Relaxed structures from a DFT study of these cases:
- a 2-atom W cluster on Cu(100)
- a single W adatom on Cu(100)
- a 3-atom W cluster on Cu(100)
- a 4-atom W cluster on Cu(100)
- a 5-atom W cluster on Cu(100)
- a 6-atom W cluster on Cu(100)

They can include metastable forms and reference structures, such as a clean host or a free molecule. Learned potentials proposed many of the starting structures, and made any amorphous part.

A slab (Cu80W6), relaxed in RPBE with the first 32 atoms held:
86
Lattice="10.3891 0 0 0 10.3891 0 0 0 26.409" pbc="T T F"
Cu 0 0 2.063
Cu 2.598 0 2.063
Cu 5.194 0 2.063
Cu 7.792 0 2.063
Cu 0 2.598 2.063
Cu 2.598 2.598 2.063
Cu 5.194 2.598 2.063
Cu 7.792 2.598 2.063
Cu 0 5.194 2.063
Cu 2.598 5.194 2.063
Cu 5.194 5.194 2.063
Cu 7.792 5.194 2.063
Cu 0 7.792 2.063
Cu 2.598 7.792 2.063
Cu 5.194 7.792 2.063
Cu 7.792 7.792 2.063
Cu 1.299 1.299 3.9
Cu 3.896 1.299 3.9
Cu 6.493 1.299 3.9
Cu 9.091 1.299 3.9
Cu 1.299 3.896 3.9
Cu 3.896 3.896 3.9
Cu 6.493 3.896 3.9
Cu 9.091 3.896 3.9
Cu 1.299 6.493 3.9
Cu 3.896 6.493 3.9
Cu 6.493 6.493 3.9
Cu 9.091 6.493 3.9
Cu 1.299 9.091 3.9
Cu 3.896 9.091 3.9
Cu 6.493 9.091 3.9
Cu 9.091 9.091 3.9
Cu 5.197 0.002 5.739
Cu 0.003 2.597 5.723
Cu 2.614 2.598 5.726
Cu 5.193 2.597 5.722
Cu 7.784 2.597 5.728
Cu 2.601 5.201 5.739
Cu 5.197 5.194 5.739
Cu 7.789 5.203 5.747
Cu 10.387 5.201 5.744
Cu 2.597 7.792 5.742
Cu 5.195 7.792 5.741
Cu 7.792 7.792 5.748
Cu 10.38 7.792 5.747
Cu 2.601 10.384 5.739
Cu 7.789 10.381 5.746
Cu 10.387 10.382 5.744
Cu 1.321 1.313 7.544
Cu 1.321 3.882 7.543
Cu 3.902 1.303 7.578
Cu 6.487 1.307 7.566
Cu 9.085 1.311 7.552
Cu 3.902 3.893 7.576
Cu 6.487 3.887 7.566
Cu 9.085 3.882 7.552
Cu 1.298 6.497 7.577
Cu 3.893 6.492 7.578
Cu 6.494 6.497 7.594
Cu 9.079 6.489 7.599
Cu 1.298 9.088 7.577
Cu 3.893 9.094 7.579
Cu 6.493 9.087 7.594
Cu 9.078 9.094 7.599
Cu 0.036 0.128 9.343
Cu 0.037 5.065 9.342
Cu 2.626 0.023 9.402
Cu 5.189 0.001 9.371
Cu 7.756 0.066 9.386
Cu 0.006 2.596 9.368
Cu 2.597 2.6 9.372
Cu 5.203 2.598 9.357
Cu 7.802 2.597 9.387
Cu 7.757 5.128 9.386
Cu 2.627 5.174 9.4
Cu 5.189 5.194 9.37
Cu 2.67 7.793 9.431
Cu 5.179 7.792 9.379
Cu 10.36 7.792 9.38
Cu 7.709 7.792 9.485
W 9.153 6.331 11.248
W 9.152 9.252 11.25
W 1.201 6.481 11.305
W 1.2 9.101 11.306
W 8.186 7.791 12.953
W 0.175 7.791 13.215

A slab (Cu80W6), relaxed in PBEsol with the first 32 atoms held:
86
Lattice="10.08 0 0 0 10.08 0 0 0 25.623" pbc="T T F"
Cu 0 0 2.002
Cu 2.52 0 2.002
Cu 5.04 0 2.002
Cu 7.56 0 2.002
Cu 0 2.52 2.002
Cu 2.52 2.52 2.002
Cu 5.04 2.52 2.002
Cu 7.56 2.52 2.002
Cu 0 5.04 2.002
Cu 2.52 5.04 2.002
Cu 5.04 5.04 2.002
Cu 7.56 5.04 2.002
Cu 0 7.56 2.002
Cu 2.52 7.56 2.002
Cu 5.04 7.56 2.002
Cu 7.56 7.56 2.002
Cu 1.26 1.26 3.783
Cu 3.78 1.26 3.783
Cu 6.3 1.26 3.783
Cu 8.82 1.26 3.783
Cu 1.26 3.78 3.783
Cu 3.78 3.78 3.783
Cu 6.3 3.78 3.783
Cu 8.82 3.78 3.783
Cu 1.26 6.3 3.783
Cu 3.78 6.3 3.783
Cu 6.3 6.3 3.783
Cu 8.82 6.3 3.783
Cu 1.26 8.82 3.783
Cu 3.78 8.82 3.783
Cu 6.3 8.82 3.783
Cu 8.82 8.82 3.783
Cu 5.037 2.52 5.549
Cu 5.042 0.001 5.567
Cu 0.004 2.52 5.553
Cu 2.536 2.52 5.554
Cu 7.553 2.52 5.557
Cu 2.523 5.046 5.569
Cu 5.042 5.039 5.567
Cu 7.558 5.049 5.576
Cu 10.078 5.049 5.577
Cu 2.519 7.56 5.573
Cu 5.039 7.56 5.57
Cu 7.561 7.56 5.578
Cu 10.07 7.56 5.583
Cu 2.523 10.074 5.569
Cu 7.558 10.071 5.576
Cu 10.078 10.071 5.577
Cu 1.286 1.276 7.32
Cu 6.289 1.272 7.337
Cu 8.815 1.275 7.328
Cu 1.286 3.764 7.32
Cu 6.289 3.767 7.336
Cu 8.815 3.765 7.328
Cu 3.788 1.265 7.353
Cu 3.788 3.775 7.353
Cu 1.264 6.304 7.359
Cu 3.778 6.296 7.355
Cu 6.294 6.303 7.365
Cu 8.804 6.297 7.384
Cu 1.264 8.817 7.36
Cu 3.778 8.824 7.356
Cu 6.294 8.818 7.365
Cu 8.804 8.823 7.385
Cu 2.558 0.028 9.127
Cu 0.042 0.125 9.06
Cu 7.508 0.075 9.094
Cu 0.009 2.521 9.104
Cu 2.521 2.52 9.104
Cu 5.051 2.52 9.089
Cu 7.573 2.52 9.117
Cu 0.042 4.916 9.059
Cu 2.558 5.012 9.126
Cu 5.036 5.041 9.105
Cu 7.508 4.965 9.093
Cu 5.022 7.56 9.11
Cu 10.054 7.56 9.118
Cu 5.035 10.079 9.106
Cu 2.593 7.56 9.155
Cu 7.461 7.56 9.207
W 8.851 6.106 10.913
W 8.851 9.012 10.914
W 1.188 6.269 10.997
W 1.188 8.85 10.997
W 7.86 7.559 12.552
W 0.13 7.558 12.864
